K2PdH3Cl (Amm2)

This crystal was derived from K2PdF3Cl (Amm2; itself a constructed crystal) by replacing F by H.

Structure relaxed by HSE06 in the program VASP. Relaxed separately: r2SCAN (VASP) and the machine-learned potential PET-MAD-S 1.6.

Computing times, on virtual CPUs of a shared Intel Xeon server
Method | k-points | One run
HSE06 (VASP) | 4×3×3 | not given
r2SCAN (VASP) | 7×4×4 | not given
SCAN (VASP) | 7×4×4 | not given
LMBJ (VASP) | 7×4×4 | not given
DD-r2SCANH (VASP) | 4×3×3 | not given
HSE06+BSE (VASP) | 7×4×4 | not given
PET-MAD-S 1.6 | n/a | under 1 s on 1 CPU
PBEsol+DMFT (w2dynamics) | 10×6×6 | 7.9 min on 8 CPUs
One run is the wall time to compute the 7-atom cell from scratch, at fixed geometry with those k-points, plus any analysis of its bands, orbitals and charges, which differs between methods. One run of DD-r2SCANH (VASP) leaves out the run for its permittivity. Semilocal runs correct the energies, forces and stresses of HSE06 (VASP) for a coarse k-mesh, and a single run's time leaves them out. The time of a method with +BSE in its name includes its semilocal bands and screening, but not the run whose gap it borrows. DMFT's k-points and times are for primitive cells, which can have fewer atoms, and one run covers its bands and all the iterations of its loop.

Optical values are for the mean permittivity over polarisations, from direct transitions, broadened by 0.1 eV or more, and lack excitons, local fields and phonons. They have a k-mesh of their own (14×8×8), which can leave them a few per cent off. For HSE06 they come from its own bands, often on a coarser mesh. The onset of absorption is not the band gap. In tests on known crystals, it was typically 23% too low in PBEsol and 8% too low in r2SCAN, but 9% too high with the hybrid HSE06. In tests on transparent crystals, the index at 589 nm was typically 11% too high in PBEsol and 6% too high in r2SCAN, and 3 or 4% off with the hybrid HSE06. The HSE06 k-mesh is coarse, which can put its gap about 0.05 eV off.

The crystal is orthorhombic (Amm2). Its primitive cell in extended XYZ format, in Å:
7
Lattice="3.9387 0 0 0 4.6074 3.8649 0 -4.6074 3.8649" pbc="T T T"
H 1.969 0 0.438
H 1.969 1.645 1.907
H 1.969 -1.645 1.907
Cl 1.969 0 4.449
K 0 -2.381 3.836
K 0 2.381 3.836
Pd 1.969 0 1.995

K has 2 Cl at 3.15 and 6 H at 2.82 to 3.01 Å.

Band gap (eV): HSE06 gives 3.60, r2SCAN gives 2.57
Formation energy (eV/atom): HSE06 gives −0.691, r2SCAN gives −0.713, PET-MAD-S 1.6 gives −0.700
Volume per atom (Å³): HSE06 gives 20.04, r2SCAN gives 19.03, PET-MAD-S 1.6 gives 19.22
Onset of strong absorption (10 per μm), in eV: HSE06 gives 3.75, r2SCAN gives 2.87
Reflectance at 589 nm (%): HSE06 gives 7.9, r2SCAN gives 11.2
Refractive index at 589 nm: HSE06 gives 1.78, r2SCAN gives 2.01

In HSE06 the gap is direct; the valence edge is mainly Pd d. The hybrid DD-r2SCANH in the program VASP disagrees on the band gap, giving 5.06 eV. LDA in the program GPAW disagrees on the volume per atom, giving 16.81 Å³. Dynamical mean-field theory (PBEsol+DMFT in w2dynamics; U = 5.2 eV and J = 0.7 eV on Pd d; a static U of 4 eV on Cl p) describes the paramagnet at 600 K. Such results depend on U and J, and a gap is typically 0.6 eV off. The paramagnet is an insulator, whose states are 17% Pd d just below the gap and 15% just above. It has a gap of about 2.9 eV and no large unscreened d moment. Excitons were added by the Bethe-Salpeter equation (HSE06+BSE, in VASP), on r2SCAN bands moved rigidly to the gap of HSE06. In tests, such excitons' binding energies lay 10 to 90% above those of published calculations. The ions are held still. In a polar crystal their screening weakens the real binding, at times severalfold if it is well under 1 eV. HSE06's gap is often 1 to 3 eV too narrow in a wide-gap crystal, and about 1 eV in a thin film, which puts the excitons too low by as much, and an index up to 15% too high. In HSE06+BSE, the lowest direct exciton's binding energy is 1.81 eV, the lowest bright exciton's energy is 2.57 eV and the onset of strong absorption is 2.41 eV. The binding energy counts from the smallest direct gap, and that exciton is dark or weak.

At 0 K, PBEsol in the program VASP finds no imaginary vibration at the zone centre, though PET-MAD-S 1.6 finds it unstable, with imaginary vibration in a supercell of 56 atoms (down to 36i cm⁻¹).